Relaxed structures from a DFT study of Cl on Se's site beside Cl on Se's site in the same plane in free-standing monolayer 2H-WSe2

They can include metastable forms and reference structures, such as a clean host or a free molecule. Learned potentials proposed many of the starting structures, and made any amorphous part.

A slab (Cl2Se70W36, charge -1, net moment 1 μB), relaxed in HSE06:
108
Lattice="19.7233 0 0 -9.8616 17.0809 0 0 0 19" pbc="T T F"
Se 0.001 1.842 7.502
Se -8.181 16.1 7.614
Se 8.184 16.105 7.61
Se 6.567 1.903 7.716
Se 9.864 1.901 7.725
Se 13.164 1.909 7.718
Se 8.222 4.741 7.73
Se 11.504 4.744 7.733
Se 4.944 4.751 7.723
Se 14.777 4.763 7.726
Se 0.003 7.531 7.733
Se -3.286 7.567 7.716
Se 3.277 7.577 7.719
Se 6.573 7.588 7.723
Se 9.862 7.587 7.72
Se 13.149 7.59 7.728
Se -4.925 10.425 7.713
Se -1.64 10.412 7.724
Se 1.639 10.416 7.721
Se 4.925 10.427 7.708
Se 8.214 10.43 7.701
Se 11.51 10.431 7.703
Se -6.559 13.272 7.686
Se -3.282 13.28 7.706
Se 0 13.277 7.711
Se 3.283 13.281 7.703
Se 6.563 13.274 7.682
Se 9.864 13.27 7.668
Se -4.93 16.148 7.695
Se -1.644 16.135 7.719
Se 1.647 16.137 7.717
Se 4.932 16.148 7.689
Se 3.214 1.972 7.777
Se 16.514 1.968 7.769
Se -1.658 4.645 7.807
Se 1.642 4.681 7.789
W 0.002 0.001 9.181
W 3.262 -0.001 9.337
W 4.936 14.242 9.35
W 8.223 14.235 9.318
W 11.504 14.232 9.32
W 6.601 17.075 9.33
W 6.564 0.004 9.374
W 9.864 0 9.379
W 13.165 0.004 9.37
W -1.343 2.698 9.403
W 1.389 2.747 9.418
W 8.215 2.836 9.388
W 11.512 2.838 9.388
W 4.959 2.877 9.392
W 14.772 2.894 9.39
W -0.01 5.672 9.414
W 3.335 5.703 9.396
W 6.579 5.694 9.388
W 9.862 5.696 9.388
W 13.144 5.699 9.396
W 16.381 5.712 9.395
W -4.919 8.537 9.386
W -1.641 8.505 9.388
W 1.636 8.52 9.391
W 4.921 8.538 9.379
W 8.22 8.545 9.375
W 11.502 8.547 9.378
W -6.572 11.388 9.362
W -3.289 11.382 9.371
W 0.001 11.38 9.375
W 3.288 11.384 9.369
W 6.573 11.389 9.358
W 9.862 11.39 9.35
W -4.933 14.241 9.354
W -1.642 14.229 9.37
W 1.645 14.23 9.369
Se 3.22 1.909 10.997
Se 9.864 1.891 11.046
Se 13.163 1.89 11.049
Se 16.512 1.913 10.98
Se 1.669 4.724 11.047
Se 8.222 4.741 11.047
Se 11.497 4.74 11.05
Cl -1.68 4.776 10.991
Se 6.577 7.601 11.04
Se 9.86 7.601 11.042
Se 13.142 7.606 11.046
Se -4.935 10.447 11.033
Se -1.644 10.428 11.031
Se 1.646 10.436 11.035
Se 4.936 10.446 11.029
Se 8.22 10.454 11.022
Se 11.501 10.456 11.024
Se -6.589 13.305 11.007
Se -3.297 13.289 11.024
Se 0.002 13.282 11.032
Se 3.301 13.291 11.021
Se 6.592 13.305 11.002
Se 9.862 13.303 10.99
Se -4.965 16.142 11.014
Se -1.651 16.128 11.031
Se 1.657 16.129 11.03
Se 4.969 16.142 11.011
Se -8.281 16.176 10.951
Se 8.279 16.175 10.951
Se 6.569 1.886 11.055
Se 4.951 4.749 11.063
Se 14.77 4.752 11.07
Se -3.289 7.596 11.067
Se 0 7.572 11.064
Se 3.289 7.593 11.058
Cl -0.043 2.22 11.498

A slab (Cl2Se70W36, charge -1, net moment 1 μB), relaxed in HSE06:
108
Lattice="19.7233 0 0 -9.8616 17.0809 0 0 0 19" pbc="T T F"
Se -1.665 4.705 7.496
Se 0.024 1.875 7.606
Se 16.408 1.887 7.611
Se 3.278 1.932 7.688
Se 6.569 1.908 7.717
Se 9.862 1.906 7.716
Se 13.149 1.92 7.69
Se 8.217 4.749 7.723
Se 4.921 4.751 7.713
Se 11.512 4.752 7.713
Se 3.305 7.597 7.721
Se 6.58 7.588 7.728
Se 9.86 7.589 7.728
Se 13.137 7.597 7.722
Se -4.923 10.425 7.718
Se -1.643 10.399 7.724
Se 1.636 10.427 7.711
Se 4.932 10.437 7.723
Se 8.22 10.434 7.72
Se 11.507 10.435 7.724
Se -6.572 13.277 7.712
Se -3.286 13.273 7.718
Se -0.004 13.272 7.717
Se 3.284 13.279 7.707
Se 6.575 13.28 7.703
Se 9.867 13.278 7.705
Se -8.218 16.122 7.681
Se -4.933 16.137 7.705
Se -1.646 16.133 7.708
Se 1.64 16.135 7.702
Se 4.924 16.128 7.683
Se 8.228 16.116 7.666
Se 1.57 4.814 7.773
Se 14.859 4.813 7.77
Se -3.294 7.52 7.782
Se 0.009 7.503 7.796
W -1.641 2.878 9.164
W -0.002 0.003 9.31
W 3.268 0.02 9.348
W 13.155 0.015 9.349
W 16.456 0.005 9.313
W 1.612 2.845 9.323
W 14.814 2.852 9.336
W 6.57 0.004 9.368
W 9.861 0.001 9.368
W 4.915 2.854 9.375
W 8.216 2.85 9.378
W 11.516 2.853 9.371
W -0.276 5.548 9.423
W -3.053 5.59 9.421
W 3.319 5.723 9.392
W 6.569 5.684 9.387
W 9.866 5.685 9.386
W 13.121 5.721 9.389
W -1.647 8.523 9.404
W 4.939 8.54 9.387
W 8.219 8.541 9.387
W 11.501 8.541 9.388
W 14.751 8.546 9.393
W 1.697 8.554 9.389
W -6.566 11.386 9.38
W -3.281 11.373 9.383
W -0.004 11.371 9.381
W 3.277 11.388 9.376
W 6.579 11.394 9.375
W 9.861 11.392 9.378
W -8.219 14.241 9.365
W -4.936 14.237 9.369
W -1.646 14.236 9.371
W 1.646 14.237 9.366
W 4.933 14.242 9.358
W 8.223 14.241 9.356
Cl -0.054 1.939 10.851
Se 16.512 1.954 10.938
Se 3.243 1.915 11.01
Se 6.564 1.898 11.031
Se 9.87 1.897 11.03
Se 13.183 1.911 11.013
Se 8.217 4.741 11.045
Se 1.576 4.753 10.998
Se 14.846 4.755 11.004
Se -3.302 7.566 11.045
Se 0.02 7.552 11.029
Se 6.58 7.589 11.047
Se 9.858 7.588 11.047
Se 4.933 10.45 11.037
Se 8.218 10.446 11.041
Se 11.504 10.446 11.042
Se -6.577 13.293 11.031
Se -3.289 13.286 11.03
Se 0.001 13.285 11.028
Se 3.292 13.296 11.026
Se 6.577 13.302 11.023
Se 9.86 13.298 11.028
Se -4.951 16.146 11.018
Se -1.646 16.136 11.03
Se 1.657 16.142 11.019
Se -8.237 16.159 11.007
Se 4.954 16.161 10.999
Se 8.22 16.157 10.992
Se 4.925 4.737 11.058
Se 11.511 4.736 11.053
Se 3.305 7.599 11.059
Se 13.135 7.596 11.061
Se -4.926 10.439 11.053
Se -1.642 10.42 11.053
Se 1.641 10.441 11.054
Cl -1.639 4.969 11.504

A slab (Cl2Se70W36, charge -1, net moment 3 μB), relaxed in HSE06:
108
Lattice="19.7233 0 0 -9.8616 17.0809 0 0 0 19" pbc="T T F"
Se 11.489 4.742 7.744
Se 14.751 4.73 7.694
Se -1.681 4.805 7.671
Se 13.137 7.603 7.738
Se -3.303 7.662 7.682
Se -4.938 10.465 7.75
Se 3.288 1.898 7.756
Se 6.57 1.897 7.774
Se 9.86 1.893 7.762
Se 13.158 1.892 7.756
Se 16.477 1.89 7.775
Se 1.622 4.745 7.8
Se 4.919 4.738 7.778
Se 8.209 4.742 7.766
Se 0.017 7.535 7.808
Se 3.283 7.584 7.782
Se 6.566 7.589 7.776
Se 9.851 7.593 7.761
Se -1.632 10.439 7.762
Se 1.645 10.434 7.776
Se 4.928 10.436 7.784
Se 8.213 10.44 7.777
Se 11.5 10.447 7.763
Se -6.579 13.296 7.773
Se -3.283 13.29 7.765
Se 0.005 13.285 7.776
Se 3.292 13.283 7.782
Se 6.578 13.285 7.787
Se 9.863 13.287 7.783
Se -8.225 16.134 7.766
Se -4.937 16.136 7.781
Se -1.641 16.131 7.769
Se 1.651 16.129 7.774
Se 4.944 16.132 7.778
Se 8.23 16.123 7.787
Se -0.068 1.943 7.858
W -3.322 5.755 9.279
W 3.272 0.007 9.44
W 6.58 -0.001 9.432
W 9.864 -0.001 9.429
W 13.156 0.005 9.431
W 1.705 2.831 9.432
W 4.922 2.833 9.441
W 8.221 2.845 9.427
W 11.507 2.849 9.413
W 14.809 2.848 9.402
W -1.741 3.057 9.434
W 3.292 5.694 9.446
W 6.571 5.687 9.433
W 9.861 5.692 9.419
W 13.142 5.696 9.387
W -1.656 8.528 9.407
W 1.654 8.547 9.445
W 4.927 8.535 9.442
W 8.215 8.538 9.432
W 11.502 8.542 9.413
W -4.934 8.556 9.391
W -6.576 11.391 9.424
W -3.286 11.388 9.419
W 0.002 11.384 9.434
W 3.282 11.385 9.443
W 6.574 11.384 9.443
W 9.863 11.384 9.436
W -8.214 14.245 9.443
W -4.925 14.231 9.431
W -1.643 14.235 9.431
W 1.647 14.234 9.437
W 4.93 14.238 9.444
W 9.879 17.033 9.442
W 6.592 17.056 9.446
W -0.078 5.602 9.456
W 8.225 14.228 9.45
Cl -0.011 1.862 11.049
Se 14.836 4.773 11.021
Se -3.292 7.561 11.042
Se 3.299 1.887 11.126
Se 6.582 1.895 11.092
Se 9.872 1.902 11.083
Se 13.165 1.919 11.072
Se 16.439 1.917 11.09
Se 1.661 4.723 11.102
Se 4.934 4.736 11.099
Se 8.224 4.743 11.087
Se 11.521 4.749 11.069
Se -0.018 7.558 11.067
Se 3.286 7.588 11.108
Se 6.576 7.585 11.095
Se 9.868 7.588 11.081
Se 13.157 7.587 11.054
Se -4.928 10.431 11.075
Se -1.65 10.419 11.078
Se 1.635 10.44 11.107
Se 4.928 10.435 11.102
Se 8.221 10.432 11.097
Se 11.512 10.43 11.086
Se -6.568 13.281 11.092
Se -3.283 13.277 11.089
Se -0.002 13.284 11.094
Se 3.286 13.286 11.102
Se 6.573 13.281 11.105
Se 9.871 13.275 11.103
Se -8.207 16.126 11.123
Se -4.93 16.131 11.087
Se -1.638 16.132 11.092
Se 1.649 16.139 11.092
Se 4.93 16.139 11.103
Se 8.223 16.122 11.112
Cl -1.45 4.65 11.329

A slab (Cl2Se70W36, charge -2), relaxed in r2SCAN+rVV10:
108
Lattice="19.7951 0 0 -9.8975 17.143 0 0 0 19" pbc="T T F"
Se -1.653 4.79 7.288
Se 1.722 4.752 7.391
Se 14.807 4.758 7.427
Se -3.333 7.619 7.413
Se 0.024 7.6 7.42
Se 3.268 1.907 7.507
Se 6.593 1.905 7.508
Se 9.901 1.906 7.511
Se 13.221 1.908 7.516
Se 4.964 4.756 7.5
Se 8.25 4.763 7.513
Se 11.539 4.759 7.499
Se 3.317 7.622 7.48
Se 6.605 7.622 7.508
Se 9.892 7.623 7.51
Se 13.179 7.627 7.481
Se -4.956 10.491 7.476
Se -1.65 10.471 7.464
Se 1.655 10.486 7.472
Se 4.955 10.488 7.512
Se 8.249 10.488 7.524
Se 11.543 10.489 7.512
Se -6.605 13.347 7.519
Se -3.301 13.34 7.498
Se 0.002 13.339 7.498
Se 3.306 13.343 7.517
Se 9.899 13.349 7.537
Se 6.605 13.352 7.537
Se -8.262 16.211 7.507
Se -4.959 16.199 7.521
Se -1.65 16.195 7.509
Se 1.657 16.198 7.519
Se 4.957 16.211 7.519
Se 16.6 1.968 7.645
Se 8.262 16.209 7.555
Se -0.171 2.016 7.702
W 0.038 5.584 8.988
W 16.509 5.637 9.005
W 1.662 2.953 9.142
W 3.291 5.709 9.14
W 13.202 5.721 9.142
W -1.661 8.526 9.08
W -4.952 8.575 9.12
W 1.648 8.569 9.113
W -3.295 11.418 9.143
W -0.001 11.414 9.141
W 3.276 0.001 9.186
W 6.599 0.004 9.175
W 9.896 0.001 9.175
W 13.205 0.006 9.187
W 4.938 2.853 9.169
W 8.246 2.857 9.174
W 11.553 2.86 9.171
W 14.844 2.908 9.176
W 6.597 5.716 9.173
W 9.903 5.715 9.172
W 4.95 8.572 9.163
W 8.247 8.574 9.179
W 11.547 8.575 9.164
W -6.587 11.428 9.168
W 3.286 11.424 9.166
W 6.597 11.435 9.186
W 9.903 11.433 9.188
W -8.237 14.312 9.195
W -4.942 14.285 9.174
W -1.651 14.283 9.165
W 1.646 14.284 9.173
W 4.94 14.305 9.191
W 8.256 14.299 9.206
W -9.857 17.109 9.207
W 6.592 17.104 9.212
W -1.768 3.404 9.368
Se -3.27 7.509 10.723
Se -0.033 7.477 10.695
Cl 0.002 1.901 10.779
Se 3.265 1.937 10.826
Se 6.589 1.91 10.836
Se 9.902 1.91 10.835
Se 13.211 1.931 10.839
Se 16.506 1.929 10.845
Se 1.591 4.793 10.826
Se 4.927 4.765 10.824
Se 8.249 4.764 10.835
Se 11.571 4.77 10.828
Se 14.912 4.804 10.811
Se 3.272 7.617 10.799
Se 6.59 7.619 10.837
Se 9.905 7.62 10.836
Se 13.219 7.622 10.806
Se -1.648 10.409 10.778
Se 1.624 10.442 10.812
Se -4.925 10.451 10.815
Se 4.935 10.473 10.833
Se 8.248 10.477 10.846
Se 11.562 10.473 10.837
Se -6.585 13.327 10.839
Se -3.29 13.311 10.825
Se -0.007 13.309 10.822
Se 3.288 13.324 10.838
Se -4.948 16.196 10.837
Se -1.651 16.185 10.835
Se 1.645 16.191 10.84
Se 6.592 13.338 10.854
Se 9.91 13.334 10.857
Se -8.225 16.194 10.891
Se 4.932 16.197 10.877
Se 8.259 16.204 10.868
Cl -1.617 4.376 11.712

A slab (Cl2Se70W36, charge -2), relaxed in r2SCAN+rVV10:
108
Lattice="19.7951 0 0 -9.8975 17.143 0 0 0 19" pbc="T T F"
Se 0.009 1.854 7.446
Se 8.205 16.13 7.559
Se -8.237 16.169 7.607
Se 6.593 1.91 7.701
Se 9.9 1.907 7.722
Se 13.212 1.91 7.707
Se 16.558 1.949 7.743
Se 4.966 4.778 7.724
Se 8.261 4.758 7.727
Se 11.561 4.759 7.734
Se 14.864 4.77 7.747
Se -3.288 7.599 7.721
Se -0.002 7.554 7.747
Se 3.289 7.62 7.711
Se 6.602 7.618 7.72
Se 9.907 7.613 7.72
Se 13.21 7.613 7.734
Se -4.942 10.466 7.716
Se -1.648 10.452 7.729
Se 1.639 10.452 7.722
Se 4.943 10.464 7.707
Se 8.247 10.466 7.695
Se 11.557 10.467 7.702
Se -6.586 13.326 7.675
Se -3.3 13.334 7.703
Se -0.008 13.326 7.706
Se 3.286 13.325 7.693
Se 6.581 13.314 7.667
Se 9.899 13.312 7.656
Se -4.962 16.219 7.687
Se -1.659 16.197 7.714
Se 1.642 16.191 7.707
Se 4.935 16.197 7.672
Se 3.208 2.012 7.793
Se 1.665 4.734 7.79
Se -1.647 4.62 7.871
W 19.704 0.013 9.136
W 3.256 0.011 9.324
W 9.897 11.43 9.348
W 4.948 14.287 9.338
W 8.244 14.284 9.305
W 11.54 14.284 9.307
W 6.637 17.103 9.301
W 6.58 0.012 9.371
W 13.2 0.003 9.362
W -1.33 2.572 9.421
W 1.335 2.827 9.418
W 8.242 2.842 9.386
W 11.561 2.84 9.387
W 4.998 2.89 9.388
W 14.828 2.864 9.39
W 0.022 5.698 9.44
W 6.612 5.718 9.388
W 9.906 5.715 9.389
W 13.207 5.714 9.402
W -3.323 5.758 9.415
W 3.365 5.758 9.403
W -1.652 8.545 9.403
W -4.929 8.572 9.395
W 1.646 8.553 9.399
W 4.938 8.569 9.38
W 8.256 8.578 9.375
W 11.551 8.577 9.382
W -6.597 11.442 9.363
W -3.303 11.433 9.376
W -0.003 11.428 9.379
W 3.297 11.428 9.367
W 6.6 11.434 9.354
W -4.961 14.302 9.35
W -1.655 14.285 9.369
W 1.644 14.281 9.364
W -0.004 17.141 9.376
Se -8.365 16.265 10.909
Se 3.208 1.946 10.97
Se 9.9 1.895 11.046
Se 16.563 1.885 10.995
Cl -1.687 4.825 11.037
Se 8.26 4.756 11.049
Se 6.607 7.631 11.043
Se 9.901 7.627 11.045
Se -4.957 10.496 11.039
Se -1.652 10.479 11.043
Se 1.651 10.481 11.04
Se 4.956 10.488 11.027
Se 8.252 10.494 11.023
Se 11.545 10.497 11.027
Se -0.003 13.338 11.035
Se 3.31 13.341 11.019
Se -6.622 13.37 11.01
Se -3.318 13.35 11.027
Se 6.611 13.357 11
Se 9.895 13.356 10.983
Se -5.005 16.216 11.01
Se -1.666 16.191 11.032
Se 1.657 16.184 11.029
Se 4.988 16.195 10.993
Se 8.295 16.23 10.96
Se 6.593 1.891 11.065
Se 13.209 1.882 11.055
Se 14.849 4.75 11.065
Se 1.709 4.772 11.077
Se 4.979 4.771 11.063
Se 11.55 4.751 11.053
Se -3.3 7.64 11.092
Se 0.005 7.609 11.083
Se 3.307 7.638 11.076
Se 13.198 7.63 11.054
Cl -0.041 2.256 11.554

A slab (Cl2Se70W36, charge -2, net moment 2 μB), relaxed in r2SCAN+rVV10:
108
Lattice="19.7951 0 0 -9.8975 17.143 0 0 0 19" pbc="T T F"
Se 0.004 1.854 7.48
Se -8.212 16.146 7.604
Se 8.233 16.176 7.637
Se 6.591 1.906 7.713
Se 9.896 1.907 7.734
Se 13.202 1.909 7.72
Se 4.953 4.766 7.734
Se 8.248 4.757 7.739
Se 11.546 4.761 7.741
Se 14.838 4.776 7.743
Se -3.296 7.601 7.717
Se -0.001 7.56 7.74
Se 3.285 7.61 7.724
Se 6.591 7.615 7.735
Se 9.895 7.614 7.729
Se 13.196 7.62 7.736
Se -1.645 10.449 7.735
Se -4.942 10.461 7.723
Se 1.643 10.452 7.734
Se 4.942 10.466 7.725
Se 8.241 10.467 7.715
Se 11.55 10.469 7.713
Se -6.582 13.318 7.688
Se -3.292 13.327 7.709
Se 0.002 13.324 7.717
Se 3.295 13.328 7.715
Se 6.589 13.327 7.692
Se 9.897 13.32 7.679
Se -4.945 16.204 7.695
Se -1.648 16.19 7.723
Se 1.654 16.193 7.725
Se 4.953 16.202 7.701
Se 3.226 1.978 7.783
Se 16.532 1.96 7.754
Se 1.651 4.694 7.808
Se -1.662 4.629 7.853
W 0.063 0.033 9.19
W 16.51 0.015 9.347
W -8.243 14.283 9.329
W 8.251 14.287 9.331
W -6.632 17.124 9.332
W 6.591 0.005 9.378
W 13.211 0.005 9.383
W -1.395 2.594 9.408
W 1.37 2.731 9.425
W 8.235 2.842 9.396
W 11.554 2.844 9.397
W 4.986 2.877 9.399
W 14.81 2.886 9.401
W 0.004 5.703 9.424
W 3.344 5.739 9.409
W 6.597 5.713 9.401
W 9.895 5.717 9.399
W 13.191 5.724 9.406
W 16.449 5.758 9.406
W -1.654 8.536 9.402
W 1.639 8.546 9.406
W -4.933 8.564 9.398
W 4.932 8.566 9.395
W 8.246 8.571 9.389
W 11.542 8.576 9.39
W -6.595 11.434 9.372
W -3.3 11.428 9.381
W 0 11.425 9.388
W 3.296 11.425 9.384
W 6.597 11.439 9.374
W 9.896 11.432 9.364
W -4.95 14.289 9.359
W -1.648 14.277 9.378
W 1.649 14.28 9.381
W 4.955 14.287 9.365
W 0 17.14 9.388
Se 8.332 16.253 10.948
Se 3.227 1.907 10.999
Se 16.526 1.916 11.024
Cl -1.694 4.776 11.005
Se -4.953 10.486 11.044
Se -1.651 10.467 11.045
Se 4.952 10.484 11.045
Se 8.249 10.491 11.037
Se 11.544 10.494 11.037
Se -3.31 13.34 11.036
Se 0 13.332 11.047
Se 3.309 13.339 11.038
Se -6.608 13.354 11.021
Se 6.618 13.36 11.025
Se 9.899 13.355 11.003
Se -8.298 16.232 10.974
Se -4.986 16.201 11.016
Se -1.659 16.183 11.041
Se 1.66 16.187 11.043
Se 4.986 16.197 11.027
Se 6.591 1.886 11.07
Se 9.895 1.897 11.055
Se 13.199 1.891 11.068
Se 1.672 4.73 11.052
Se 4.96 4.759 11.074
Se 8.249 4.754 11.059
Se 11.54 4.757 11.061
Se 14.83 4.768 11.072
Se -3.301 7.63 11.092
Se -0.004 7.598 11.084
Se 3.295 7.624 11.083
Se 6.597 7.625 11.057
Se 9.894 7.625 11.057
Se 13.19 7.634 11.06
Se 1.648 10.473 11.051
Cl -0.062 2.21 11.52

A slab (Cl2Se70W36, charge -2), relaxed in HSE06:
108
Lattice="19.7233 0 0 -9.8616 17.0809 0 0 0 19" pbc="T T F"
Se 0.005 1.848 7.461
Se 8.166 16.062 7.544
Se 9.863 13.259 7.643
Se -8.199 16.108 7.592
Se 6.569 1.905 7.699
Se 9.867 1.899 7.715
Se 13.17 1.905 7.705
Se 16.512 1.945 7.746
Se 8.233 4.738 7.721
Se 11.52 4.739 7.727
Se 4.952 4.76 7.719
Se 14.808 4.753 7.741
Se 0 7.521 7.747
Se -3.276 7.567 7.721
Se 3.277 7.59 7.707
Se 6.579 7.589 7.714
Se 9.871 7.583 7.711
Se 13.162 7.582 7.725
Se -4.923 10.426 7.705
Se -1.641 10.41 7.721
Se 1.633 10.412 7.715
Se 4.923 10.423 7.697
Se 8.217 10.424 7.684
Se 11.516 10.425 7.69
Se -6.561 13.275 7.663
Se -3.286 13.283 7.692
Se -0.007 13.275 7.698
Se 3.272 13.273 7.682
Se 6.555 13.259 7.656
Se -1.652 16.138 7.706
Se 1.636 16.132 7.699
Se 4.914 16.134 7.659
Se -4.941 16.159 7.676
Se 3.191 2.01 7.797
Se 1.655 4.712 7.8
Se -1.642 4.611 7.858
W 9.771 17.072 9.114
W 3.248 0.004 9.312
W -6.573 11.397 9.347
W 6.575 11.387 9.34
W 9.862 11.386 9.332
W -4.941 14.248 9.335
W 4.927 14.232 9.323
W 8.213 14.227 9.288
W 11.498 14.231 9.29
W 6.61 17.028 9.284
W 6.556 0.009 9.36
W -1.321 2.606 9.417
W 1.323 2.806 9.425
W 8.217 2.831 9.377
W 11.519 2.83 9.378
W 4.981 2.883 9.384
W 14.781 2.862 9.384
W 0.009 5.677 9.442
W 3.362 5.736 9.396
W 6.593 5.696 9.379
W 9.872 5.692 9.379
W 13.158 5.692 9.393
W 16.405 5.727 9.412
W -4.915 8.542 9.382
W -1.642 8.515 9.395
W 1.641 8.523 9.391
W 4.922 8.54 9.37
W 8.227 8.545 9.363
W 11.51 8.543 9.368
W -3.291 11.389 9.362
W -0.003 11.384 9.368
W 3.285 11.384 9.355
W -1.648 14.232 9.357
W 1.639 14.227 9.352
W -0.002 17.078 9.365
W 3.293 17.079 9.35
Se -8.336 16.201 10.89
Se 8.266 16.165 10.938
Se 3.2 1.93 10.961
Se 9.867 1.886 11.033
Se 13.165 1.873 11.039
Se 16.511 1.869 10.978
Se 8.233 4.737 11.037
Se 11.508 4.733 11.04
Cl -1.689 4.835 11.041
Se 6.586 7.605 11.028
Se 9.866 7.599 11.03
Se 13.149 7.602 11.039
Se -1.647 10.442 11.029
Se 1.647 10.444 11.026
Se -4.94 10.458 11.022
Se 4.939 10.45 11.013
Se 8.223 10.455 11.006
Se 11.503 10.458 11.008
Se -6.6 13.319 10.988
Se -3.307 13.3 11.009
Se -0.003 13.288 11.019
Se 3.299 13.291 11.003
Se 6.587 13.305 10.979
Se 9.859 13.305 10.962
Se -1.659 16.13 11.017
Se 1.653 16.123 11.014
Se 4.972 16.131 10.977
Se -4.986 16.152 10.994
Se 6.573 1.883 11.052
Se 14.787 4.732 11.059
Se 1.711 4.755 11.063
Se 4.968 4.755 11.054
Se -3.292 7.615 11.075
Se 0.007 7.586 11.074
Se 3.298 7.611 11.063
Cl -0.044 2.284 11.539

A slab (Cl2Se70W36, charge -2), relaxed in HSE06:
108
Lattice="19.7233 0 0 -9.8616 17.0809 0 0 0 19" pbc="T T F"
Se -1.65 4.772 7.286
Se 1.726 4.731 7.369
Se 14.749 4.74 7.411
Se -3.323 7.595 7.391
Se 0.022 7.573 7.398
Se -1.644 10.435 7.442
Se 3.26 1.901 7.486
Se 6.572 1.898 7.488
Se 9.865 1.899 7.493
Se 13.171 1.902 7.499
Se 4.949 4.74 7.481
Se 8.221 4.745 7.494
Se 11.497 4.742 7.484
Se 3.307 7.595 7.459
Se 6.582 7.593 7.489
Se 9.856 7.594 7.492
Se 13.13 7.599 7.465
Se 1.65 10.448 7.451
Se 4.938 10.449 7.491
Se 8.22 10.449 7.504
Se 11.5 10.45 7.492
Se -4.94 10.454 7.458
Se -6.582 13.299 7.499
Se -3.289 13.292 7.477
Se 0.002 13.292 7.478
Se 3.295 13.295 7.496
Se 6.58 13.303 7.517
Se 9.864 13.299 7.517
Se -4.942 16.141 7.502
Se -1.644 16.137 7.489
Se 1.652 16.14 7.501
Se 8.231 16.147 7.535
Se -8.237 16.155 7.493
Se 4.941 16.153 7.504
Se 16.545 1.966 7.639
Se -0.184 2.023 7.694
W 0.052 5.564 8.959
W 16.439 5.625 8.985
W 4.923 2.841 9.145
W 1.665 2.941 9.119
W 3.281 5.69 9.115
W 13.154 5.701 9.123
W -4.934 8.544 9.098
W -1.658 8.498 9.055
W 1.642 8.538 9.087
W 4.933 8.541 9.139
W 11.504 8.545 9.143
W -6.566 11.388 9.145
W -3.283 11.377 9.119
W -0.001 11.373 9.115
W 3.275 11.383 9.141
W -1.645 14.231 9.141
W 1.641 14.232 9.15
W 3.265 0.005 9.163
W 6.576 0.005 9.152
W 9.86 0.001 9.153
W 13.156 0.008 9.166
W 8.217 2.846 9.152
W 11.51 2.849 9.151
W 14.785 2.896 9.159
W 6.576 5.695 9.15
W 9.866 5.695 9.152
W 8.217 8.543 9.156
W 6.573 11.392 9.163
W 9.867 11.391 9.165
W -4.926 14.233 9.151
W 8.226 14.244 9.183
W -8.208 14.258 9.172
W 4.922 14.25 9.168
W -9.833 17.049 9.188
W 6.575 17.037 9.194
W -1.778 3.394 9.362
Cl 0.003 1.902 10.742
Se -0.032 7.45 10.662
Se -3.26 7.489 10.699
Se -1.641 10.373 10.749
Se 3.259 1.931 10.802
Se 6.567 1.903 10.81
Se 9.865 1.902 10.811
Se 13.16 1.923 10.818
Se 16.436 1.915 10.829
Se 4.911 4.749 10.796
Se 8.219 4.746 10.811
Se 1.586 4.778 10.797
Se 11.528 4.753 10.804
Se 14.857 4.788 10.789
Se 3.26 7.591 10.771
Se 6.566 7.592 10.81
Se 9.868 7.594 10.811
Se 13.17 7.597 10.781
Se -4.908 10.416 10.787
Se 1.619 10.403 10.782
Se 4.917 10.434 10.806
Se 8.218 10.439 10.82
Se 11.52 10.436 10.811
Se -6.561 13.28 10.813
Se -3.279 13.263 10.797
Se -0.007 13.26 10.794
Se 3.275 13.274 10.811
Se 6.567 13.287 10.827
Se 9.875 13.285 10.831
Se -4.931 16.137 10.809
Se -1.645 16.125 10.808
Se 1.64 16.131 10.814
Se 8.228 16.136 10.847
Se -8.197 16.137 10.861
Se 4.914 16.136 10.851
Cl -1.622 4.334 11.714
